Relaxed structures from a DFT study of AlH2(Me-amd) adsorbed on Rh(111)

They can include metastable forms and reference structures, such as a clean host or a free molecule. Learned potentials proposed many of the starting structures, and made any amorphous part.

A slab (AlC4H11N2Rh64), relaxed in rev-vdW-DF2 with the first 32 atoms held:
82
Lattice="10.7803 0 0 -5.3901 9.336 0 0 0 25" pbc="T T F"
Rh 0 1.556 6
Rh 2.695 1.556 6
Rh 5.39 1.556 6
Rh 8.085 1.556 6
Rh -1.347 3.89 6
Rh 1.347 3.89 6
Rh 4.043 3.89 6
Rh 6.738 3.89 6
Rh -2.695 6.224 6
Rh 0 6.224 6
Rh 2.695 6.224 6
Rh 5.39 6.224 6
Rh -4.043 8.558 6
Rh -1.348 8.558 6
Rh 1.348 8.558 6
Rh 4.043 8.558 6
Rh 1.347 0.778 8.2
Rh 4.043 0.778 8.2
Rh 6.738 0.778 8.2
Rh 9.433 0.778 8.2
Rh 0 3.112 8.2
Rh 2.695 3.112 8.2
Rh 5.39 3.112 8.2
Rh 8.085 3.112 8.2
Rh -1.347 5.446 8.2
Rh 1.347 5.446 8.2
Rh 4.043 5.446 8.2
Rh 6.738 5.446 8.2
Rh -2.695 7.78 8.2
Rh 0 7.78 8.2
Rh 2.695 7.78 8.2
Rh 5.39 7.78 8.2
Rh 4.028 2.329 10.332
Rh 2.68 0.006 10.365
Rh 5.387 0 10.359
Rh 10.772 0.005 10.366
Rh -1.349 2.342 10.362
Rh 6.73 2.344 10.36
Rh 1.347 2.357 10.389
Rh -2.695 4.673 10.363
Rh 0.015 4.669 10.387
Rh 2.696 4.676 10.383
Rh 5.388 4.699 10.377
Rh -1.352 6.999 10.364
Rh 1.339 6.999 10.358
Rh 4.05 6.992 10.409
Rh 6.713 6.996 10.393
Rh 2.693 9.331 10.361
Rh 2.699 1.543 12.534
Rh 5.382 1.546 12.525
Rh -0.012 1.566 12.529
Rh 8.079 1.569 12.523
Rh 4.131 3.817 12.475
Rh -1.363 3.89 12.537
Rh 6.75 3.892 12.53
Rh -2.702 6.214 12.523
Rh -0.052 6.256 12.528
Rh -4.057 8.564 12.518
Rh -1.366 8.569 12.525
Rh 1.309 8.604 12.528
Rh 4.04 8.603 12.531
Rh 2.65 6.349 12.581
Rh 1.317 3.874 12.695
Rh 5.359 6.198 12.822
H 2.486 6.678 14.17
Al 2.934 4.772 14.302
H 1.249 3.882 14.358
H -4.431 8.176 14.719
N 5.543 6.249 14.95
H -3.226 6.949 15.194
C 6.51 7.276 15.348
N 3.996 4.689 15.809
C 5.125 5.438 15.917
H 6.37 7.605 16.391
H 2.733 3.182 16.53
H 4.449 2.859 16.819
C 3.688 3.656 16.802
H 6.957 5.621 17.06
C 5.917 5.312 17.199
H 5.92 4.267 17.533
H 3.577 4.069 17.817
H 5.476 5.915 18.009

A slab (AlC4H11N2Rh64), relaxed in rev-vdW-DF2 with the first 32 atoms held:
82
Lattice="10.7803 0 0 -5.3901 9.336 0 0 0 25" pbc="T T F"
Rh 0 1.556 6
Rh 2.695 1.556 6
Rh 5.39 1.556 6
Rh 8.085 1.556 6
Rh -1.347 3.89 6
Rh 1.347 3.89 6
Rh 4.043 3.89 6
Rh 6.738 3.89 6
Rh -2.695 6.224 6
Rh 0 6.224 6
Rh 2.695 6.224 6
Rh 5.39 6.224 6
Rh -4.043 8.558 6
Rh -1.348 8.558 6
Rh 1.348 8.558 6
Rh 4.043 8.558 6
Rh 1.347 0.778 8.2
Rh 4.043 0.778 8.2
Rh 6.738 0.778 8.2
Rh 9.433 0.778 8.2
Rh 0 3.112 8.2
Rh 2.695 3.112 8.2
Rh 5.39 3.112 8.2
Rh 8.085 3.112 8.2
Rh -1.347 5.446 8.2
Rh 1.347 5.446 8.2
Rh 4.043 5.446 8.2
Rh 6.738 5.446 8.2
Rh -2.695 7.78 8.2
Rh 0 7.78 8.2
Rh 2.695 7.78 8.2
Rh 5.39 7.78 8.2
Rh 0 0 10.368
Rh 8.075 0 10.368
Rh -1.354 2.348 10.37
Rh 1.34 2.343 10.369
Rh 4.036 2.336 10.364
Rh 6.733 2.343 10.368
Rh -2.694 4.684 10.381
Rh -0.013 4.684 10.379
Rh 2.685 4.673 10.364
Rh 5.389 4.672 10.365
Rh -4.044 7.007 10.367
Rh -1.354 7.003 10.391
Rh 1.337 7.006 10.367
Rh 4.037 7.002 10.374
Rh -2.698 9.328 10.361
Rh -0.007 9.328 10.364
Rh -0.01 1.561 12.534
Rh 2.691 1.554 12.53
Rh 5.377 1.555 12.532
Rh 8.079 1.559 12.534
Rh -1.356 3.873 12.537
Rh 1.349 3.869 12.533
Rh 4.034 3.886 12.53
Rh 6.718 3.871 12.532
Rh 2.71 6.23 12.534
Rh 5.357 6.229 12.535
Rh -4.066 8.582 12.534
Rh -1.359 8.592 12.546
Rh 1.348 8.578 12.532
Rh 4.031 8.571 12.533
Rh -2.766 6.213 12.64
Rh 0.055 6.207 12.641
H 0.583 6.145 14.162
H -3.322 6.182 14.151
Al -1.357 6.714 14.551
H 4.08 0.589 15.525
H -1.403 3.681 15.947
N -1.341 7.919 16.046
N -1.372 5.734 16.213
C -1.315 9.309 16.436
C -1.395 4.404 16.775
C -1.355 6.882 16.895
H 4.979 0.226 17.019
H 3.188 0.257 17.029
H -2.296 4.222 17.386
H -0.504 4.194 17.393
C -1.35 7.023 18.383
H -2.224 7.608 18.706
H -0.455 7.577 18.704
H -1.367 6.048 18.883

A slab (AlC4H11N2Rh64), relaxed in rev-vdW-DF2 with the first 32 atoms held:
82
Lattice="10.7803 0 0 -5.3901 9.336 0 0 0 25" pbc="T T F"
Rh 0 1.556 6
Rh 2.695 1.556 6
Rh 5.39 1.556 6
Rh 8.085 1.556 6
Rh -1.347 3.89 6
Rh 1.347 3.89 6
Rh 4.043 3.89 6
Rh 6.738 3.89 6
Rh -2.695 6.224 6
Rh 0 6.224 6
Rh 2.695 6.224 6
Rh 5.39 6.224 6
Rh -4.043 8.558 6
Rh -1.348 8.558 6
Rh 1.348 8.558 6
Rh 4.043 8.558 6
Rh 1.347 0.778 8.2
Rh 4.043 0.778 8.2
Rh 6.738 0.778 8.2
Rh 9.433 0.778 8.2
Rh 0 3.112 8.2
Rh 2.695 3.112 8.2
Rh 5.39 3.112 8.2
Rh 8.085 3.112 8.2
Rh -1.347 5.446 8.2
Rh 1.347 5.446 8.2
Rh 4.043 5.446 8.2
Rh 6.738 5.446 8.2
Rh -2.695 7.78 8.2
Rh 0 7.78 8.2
Rh 2.695 7.78 8.2
Rh 5.39 7.78 8.2
Rh 6.734 7 10.343
Rh 0.004 0.013 10.383
Rh 2.681 0.023 10.389
Rh 5.38 0.006 10.362
Rh 8.089 0.006 10.366
Rh 1.334 2.334 10.41
Rh 4.02 2.333 10.38
Rh 6.734 2.338 10.363
Rh 9.427 2.341 10.356
Rh -2.688 4.671 10.366
Rh 0.012 4.654 10.388
Rh 2.677 4.663 10.38
Rh 5.38 4.675 10.362
Rh -1.352 7.008 10.36
Rh 1.343 7.003 10.358
Rh 4.042 7.014 10.364
Rh 5.399 1.564 12.52
Rh 8.047 1.565 12.528
Rh -1.387 3.915 12.528
Rh 4.072 3.917 12.514
Rh 6.729 3.908 12.529
Rh -2.707 6.237 12.528
Rh -0.013 6.242 12.516
Rh 2.695 6.247 12.513
Rh 5.391 6.237 12.53
Rh 4.024 8.55 12.546
Rh -1.345 8.552 12.527
Rh 1.342 8.562 12.526
Rh -0.076 1.58 12.626
Rh 2.726 1.58 12.645
Rh -4.039 8.531 12.553
Rh 1.358 3.903 12.652
H -0.438 1.857 14.185
Al 1.005 0.567 14.559
N 1.586 3.846 14.711
N 2.639 1.752 14.805
H 0.15 5.356 14.886
H -1.656 9.307 15.017
H 4.682 1.431 15.368
C 2.342 2.992 15.36
C 1.044 5.006 15.428
H 1.768 5.839 15.448
C 3.688 0.965 15.49
H 0.68 0.107 16.056
H 0.736 4.746 16.452
H 3.463 0.826 16.559
H 3.987 3.14 16.716
C 2.9 3.305 16.723
H 2.723 4.344 17.007
H 2.472 2.645 17.493

A slab (AlC4H11N2Rh64), relaxed in rev-vdW-DF2 with the first 32 atoms held:
82
Lattice="10.7803 0 0 -5.3901 9.336 0 0 0 25" pbc="T T F"
Rh 0 1.556 6
Rh 2.695 1.556 6
Rh 5.39 1.556 6
Rh 8.085 1.556 6
Rh -1.347 3.89 6
Rh 1.347 3.89 6
Rh 4.043 3.89 6
Rh 6.738 3.89 6
Rh -2.695 6.224 6
Rh 0 6.224 6
Rh 2.695 6.224 6
Rh 5.39 6.224 6
Rh -4.043 8.558 6
Rh -1.348 8.558 6
Rh 1.348 8.558 6
Rh 4.043 8.558 6
Rh 1.347 0.778 8.2
Rh 4.043 0.778 8.2
Rh 6.738 0.778 8.2
Rh 9.433 0.778 8.2
Rh 0 3.112 8.2
Rh 2.695 3.112 8.2
Rh 5.39 3.112 8.2
Rh 8.085 3.112 8.2
Rh -1.347 5.446 8.2
Rh 1.347 5.446 8.2
Rh 4.043 5.446 8.2
Rh 6.738 5.446 8.2
Rh -2.695 7.78 8.2
Rh 0 7.78 8.2
Rh 2.695 7.78 8.2
Rh 5.39 7.78 8.2
Rh 2.693 4.668 10.35
Rh 0.008 0.01 10.38
Rh 2.689 0.006 10.392
Rh 5.371 0.003 10.377
Rh 8.076 0.002 10.36
Rh -1.327 2.314 10.407
Rh 1.336 2.333 10.352
Rh 4.008 2.311 10.419
Rh 6.725 2.327 10.373
Rh -0.01 4.674 10.354
Rh 5.386 4.666 10.353
Rh 8.079 4.668 10.359
Rh -4.042 7.025 10.379
Rh -1.36 7.007 10.354
Rh 1.336 7.01 10.358
Rh 4.043 7.012 10.354
Rh 8.068 1.559 12.538
Rh -1.373 3.898 12.529
Rh 4.059 3.918 12.526
Rh 6.732 3.889 12.53
Rh 1.341 3.962 12.478
Rh -2.701 6.192 12.516
Rh 0.001 6.212 12.527
Rh 2.7 6.235 12.518
Rh 5.38 6.215 12.513
Rh 4.004 8.547 12.513
Rh 1.364 8.567 12.53
Rh 5.384 1.566 12.556
Rh -4.066 8.515 12.577
Rh -1.293 8.511 12.624
Rh -0.023 1.566 12.743
Rh 2.685 1.654 12.7
H -1.126 7.866 14.108
N 1.273 1.851 14.35
Al 3.176 0.134 14.612
C 0.524 0.725 14.727
N -4.103 8.869 14.667
H 1.804 3.852 14.771
C 1.25 3.022 15.246
H 5.242 7.364 15.177
H -3.829 6.902 15.313
H 0.226 3.359 15.458
C 6.241 7.724 15.478
H 9.607 1.743 15.582
C 10.201 0.837 15.744
H 4.133 9.314 15.654
H 3.61 0.468 16.111
H 1.765 2.761 16.188
H -4.545 7.986 16.55
H -0.166 0.851 16.77

A slab (AlC4H11N2Rh64), relaxed in rev-vdW-DF2 with the first 32 atoms held:
82
Lattice="10.7803 0 0 -5.3901 9.336 0 0 0 25" pbc="T T F"
Rh 0 1.556 6
Rh 2.695 1.556 6
Rh 5.39 1.556 6
Rh 8.085 1.556 6
Rh -1.347 3.89 6
Rh 1.347 3.89 6
Rh 4.043 3.89 6
Rh 6.738 3.89 6
Rh -2.695 6.224 6
Rh 0 6.224 6
Rh 2.695 6.224 6
Rh 5.39 6.224 6
Rh -4.043 8.558 6
Rh -1.348 8.558 6
Rh 1.348 8.558 6
Rh 4.043 8.558 6
Rh 1.347 0.778 8.2
Rh 4.043 0.778 8.2
Rh 6.738 0.778 8.2
Rh 9.433 0.778 8.2
Rh 0 3.112 8.2
Rh 2.695 3.112 8.2
Rh 5.39 3.112 8.2
Rh 8.085 3.112 8.2
Rh -1.347 5.446 8.2
Rh 1.347 5.446 8.2
Rh 4.043 5.446 8.2
Rh 6.738 5.446 8.2
Rh -2.695 7.78 8.2
Rh 0 7.78 8.2
Rh 2.695 7.78 8.2
Rh 5.39 7.78 8.2
Rh 2.688 0.003 10.364
Rh 5.39 0.001 10.373
Rh 1.343 2.336 10.36
Rh 6.73 2.333 10.36
Rh 9.428 2.332 10.359
Rh 4.038 2.353 10.376
Rh -0.002 4.678 10.354
Rh 2.701 4.668 10.365
Rh 5.373 4.667 10.361
Rh 8.076 4.676 10.355
Rh -1.352 7.012 10.359
Rh 1.366 6.998 10.392
Rh 4.036 6.998 10.398
Rh 6.708 6.998 10.386
Rh 2.691 9.327 10.377
Rh 5.376 9.328 10.378
Rh 0.011 1.586 12.526
Rh 2.69 1.579 12.527
Rh 5.371 1.59 12.535
Rh 8.059 1.594 12.527
Rh -1.357 3.9 12.515
Rh 1.314 3.877 12.507
Rh 6.754 3.869 12.506
Rh -2.69 6.236 12.518
Rh -0.034 6.214 12.539
Rh -4.03 8.579 12.534
Rh 2.628 6.172 12.6
Rh 5.457 6.176 12.597
Rh -1.39 8.592 12.558
Rh 1.329 8.599 12.56
Rh 4.038 3.917 12.715
Rh 4.034 8.673 12.661
H -0.038 7.803 13.528
H 3.946 9.067 14.289
Al 4.046 7.226 14.483
C 4.043 4.777 14.656
N 2.898 5.725 14.688
N 5.189 5.721 14.682
H 1.261 4.411 15.043
H 6.833 4.412 15.026
H 0.949 6.142 15.316
H 7.142 6.147 15.288
C 1.701 5.351 15.432
C 6.394 5.352 15.416
H 3.162 3.061 15.615
H 4.931 3.062 15.609
C 4.046 3.702 15.72
H 1.93 5.22 16.505
H 6.176 5.225 16.491
H 4.049 4.143 16.737
